Relaxed surfaces of CdHgLi4Sn2S8 (P1)

Miller indices refer to the conventional cell with roughly a = 8.1 Å, b = 6.8 Å, c = 6.5 Å, alpha = 90.0°, beta = 90.0°, gamma = 90.0°. A slab's termination, or an adsorbate's site, needn't be the most stable one. Unless it was free, the lattice is the bulk crystal's, which may come from another functional.

A (010) slab (2 Cd, 2 Hg, 8 Li, 16 S and 4 Sn atoms), relaxed in r2SCAN+rVV10 with the first 16 atoms held:
32
Lattice="6.516 0 0 -0.0493 8.0113 0 0 0 25.9669" pbc="T T F"
Li 3.242 0.012 10.636
S 5.621 7.945 10.592
Sn 3.243 4.01 10.699
S 5.643 4.084 10.696
Cd -0.009 1.989 11.814
Li -0.036 6.04 11.789
S 2.389 5.994 11.752
S 2.537 2.026 11.854
S 5.797 6.014 14.113
Li 3.251 2.023 14.166
S 5.669 1.971 14.21
Hg 3.237 5.982 14.173
S 2.405 0.086 15.291
Li 6.45 4.001 15.349
Sn -0.046 8.004 15.279
S 2.368 3.91 15.383
S 5.802 2.041 7.15
S 5.885 6.099 7.133
Li 3.487 2.089 7.426
Hg 3.556 6.114 7.826
Sn 6.496 0.127 8.31
S 2.416 0.198 8.373
S 2.382 3.983 8.446
Li 6.429 4.021 8.37
S 5.606 7.973 17.528
S 5.625 4.178 17.609
Li 3.136 8.01 17.616
Sn 3.187 4.109 17.671
Cd 0.248 2.083 18.179
Li 0.185 6.071 18.525
S 2.597 2.078 18.834
S 2.495 6.029 18.824

A (010) slab (3 Cd, 3 Hg, 12 Li, 24 S and 6 Sn atoms), relaxed in r2SCAN+rVV10 with the first 16 atoms held:
48
Lattice="6.516 0 0 -0.0493 8.0113 0 0 0 32.8895" pbc="T T F"
S 5.797 6.014 14.113
Li 3.251 2.023 14.166
S 5.669 1.971 14.21
Hg 3.237 5.982 14.173
S 2.405 0.086 15.291
Li 6.45 4.001 15.349
Sn -0.046 8.004 15.279
S 2.368 3.91 15.383
S 5.608 7.929 17.515
Sn 3.23 3.995 17.622
S 5.63 4.069 17.619
Li 3.18 8.008 17.558
Cd 6.494 1.974 18.737
S 2.376 5.978 18.675
Li 6.467 6.024 18.712
S 2.524 2.01 18.777
S 5.829 2.041 7.106
S 5.895 6.081 7.102
Li 3.514 2.087 7.44
Hg 3.575 6.079 7.841
Sn 0.012 0.118 8.247
S 2.444 0.183 8.367
Li 6.442 4.01 8.356
S 2.393 3.965 8.485
S 5.633 7.93 10.519
Li 3.254 0.037 10.651
S 5.632 4.068 10.692
Sn 3.236 3.984 10.751
Cd 6.462 1.947 11.793
S 2.388 5.994 11.753
Li 6.467 6.045 11.764
S 2.506 2.009 11.882
S 5.733 5.97 20.999
S 5.657 1.945 21.135
Li 3.223 2.001 21.116
Hg 3.141 5.881 21.123
Sn 6.447 7.942 22.138
S 2.376 0.036 22.215
Li 6.445 4.009 22.248
S 2.361 3.855 22.402
S 5.612 7.923 24.406
S 5.647 4.136 24.538
Li 3.147 7.97 24.553
Sn 3.218 4.073 24.676
Cd 0.272 2.022 25.059
Li 0.209 6.043 25.437
S 2.603 2.028 25.794
S 2.518 6.004 25.801
